Relaxed surfaces of SrTh2N6C2 (R-3m)

Miller indices refer to the conventional cell with roughly a = 4.0 Å, c = 40.0 Å. A slab's termination, or an adsorbate's site, needn't be the most stable one. Unless it was free, the lattice is the bulk crystal's, which may come from another functional.

A (11-20) slab (12 C, 36 N, 6 Sr and 12 Th atoms), relaxed in r2SCAN:
66
Lattice="6.8792 0 0 2.2931 13.4331 0 0 0 25.5493" pbc="T T F"
N 4.532 0.85 7.91
N 7.204 2.966 7.941
C 6.926 4.164 7.944
C 2.246 9.269 7.944
N 1.969 10.467 7.941
N 4.641 12.583 7.91
Th 2.325 1.382 7.952
N 6.645 5.358 7.974
Sr 4.586 6.717 7.965
N 2.527 8.075 7.974
Th 6.847 12.051 7.952
Th 5.757 1.519 9.745
Sr 1.147 6.717 9.703
Th 3.416 11.914 9.745
N 1.169 0.859 9.811
N 3.417 2.947 9.768
C 3.422 4.175 9.775
N 3.433 5.403 9.786
N 5.74 8.03 9.786
C 5.751 9.258 9.775
N 5.755 10.487 9.768
N 8.004 12.574 9.811
N 4.593 0.899 11.776
Th 2.302 1.463 11.808
N 6.901 2.985 11.78
C 6.893 4.216 11.776
N 6.885 5.445 11.773
Sr 4.586 6.717 11.812
N 2.288 7.988 11.773
C 2.279 9.217 11.776
N 2.272 10.448 11.78
Th 6.87 11.97 11.808
N 4.58 12.534 11.776
Th 5.742 1.463 13.741
Sr 1.147 6.717 13.737
Th 3.43 11.97 13.741
N 1.153 0.899 13.774
N 3.461 2.985 13.769
C 3.454 4.216 13.774
N 3.445 5.445 13.777
N 5.727 7.988 13.777
C 5.719 9.217 13.774
N 5.711 10.448 13.769
N 8.019 12.534 13.774
N 4.608 0.859 15.738
N 4.564 12.574 15.738
Th 2.317 1.519 15.804
N 6.857 2.947 15.782
C 6.861 4.175 15.774
N 6.872 5.403 15.763
Sr 4.586 6.717 15.846
N 2.3 8.03 15.763
C 2.311 9.258 15.774
N 2.316 10.487 15.782
Th 6.855 11.914 15.804
N 1.092 0.85 17.64
Th 5.765 1.382 17.597
N 3.764 2.966 17.608
C 3.486 4.164 17.605
N 3.205 5.358 17.575
Sr 1.147 6.717 17.585
N 5.967 8.075 17.575
C 5.686 9.269 17.605
N 5.408 10.467 17.608
Th 3.408 12.051 17.597
N 8.08 12.583 17.64

A (11-20) slab (18 C, 54 N, 9 Sr and 18 Th atoms), relaxed in r2SCAN with the first 33 atoms held:
99
Lattice="6.8792 0 0 2.2931 13.4331 0 0 0 31.5069" pbc="T T F"
N 1.147 0.888 13.768
Th 5.733 1.473 13.768
N 3.44 2.976 13.768
C 3.44 4.205 13.768
N 3.44 5.434 13.768
Sr 1.147 6.717 13.768
N 5.733 7.999 13.768
C 5.733 9.228 13.768
N 5.733 10.457 13.768
Th 3.44 11.96 13.768
N 8.026 12.546 13.768
N 4.586 0.888 15.753
Th 2.293 1.473 15.753
N 6.879 2.976 15.753
C 6.879 4.205 15.753
N 6.879 5.434 15.753
Sr 4.586 6.717 15.753
N 2.293 7.999 15.753
C 2.293 9.228 15.753
N 2.293 10.457 15.753
Th 6.879 11.96 15.753
N 4.586 12.546 15.753
N 1.147 0.888 17.739
Th 5.733 1.473 17.739
N 3.44 2.976 17.739
C 3.44 4.205 17.739
N 3.44 5.434 17.739
Sr 1.147 6.717 17.739
N 5.733 7.999 17.739
C 5.733 9.228 17.739
N 5.733 10.457 17.739
Th 3.44 11.96 17.739
N 8.026 12.546 17.739
N 4.53 0.853 7.914
N 7.202 2.965 7.942
C 6.925 4.164 7.946
C 2.248 9.269 7.946
N 1.97 10.468 7.942
N 4.642 12.58 7.914
Th 2.323 1.379 7.953
N 6.645 5.358 7.978
Sr 4.586 6.717 7.959
N 2.527 8.075 7.978
Th 6.85 12.054 7.953
Sr 1.147 6.717 9.712
N 1.167 0.856 9.811
Th 5.755 1.523 9.752
N 3.412 2.945 9.769
C 3.419 4.173 9.774
N 3.434 5.401 9.782
N 5.738 8.032 9.782
C 5.753 9.26 9.774
N 5.761 10.488 9.769
Th 3.417 11.911 9.752
N 8.005 12.577 9.811
N 4.591 0.904 11.782
Th 2.299 1.455 11.802
N 6.902 2.985 11.786
C 6.892 4.217 11.781
N 6.881 5.445 11.778
Sr 4.586 6.717 11.797
N 2.292 7.988 11.778
C 2.28 9.217 11.781
N 2.27 10.448 11.786
Th 6.874 11.978 11.802
N 4.582 12.529 11.782
N 4.591 0.904 19.725
Th 2.299 1.455 19.705
N 6.902 2.985 19.721
C 6.892 4.217 19.726
N 6.881 5.445 19.729
Sr 4.586 6.717 19.71
N 2.292 7.988 19.729
C 2.28 9.217 19.726
N 2.27 10.448 19.721
Th 6.874 11.978 19.705
N 4.582 12.529 19.725
N 1.167 0.856 21.695
N 3.412 2.945 21.738
C 3.419 4.173 21.733
N 3.434 5.401 21.725
N 5.738 8.032 21.725
C 5.753 9.26 21.733
N 5.761 10.488 21.738
N 8.005 12.577 21.695
Th 5.755 1.523 21.755
Sr 1.147 6.717 21.795
Th 3.417 11.911 21.755
N 6.645 5.358 23.529
Sr 4.586 6.717 23.548
N 2.527 8.075 23.529
N 4.53 0.853 23.593
Th 2.323 1.379 23.554
N 7.202 2.965 23.565
C 6.925 4.164 23.561
C 2.248 9.269 23.561
N 1.97 10.468 23.565
Th 6.85 12.054 23.554
N 4.642 12.58 23.593
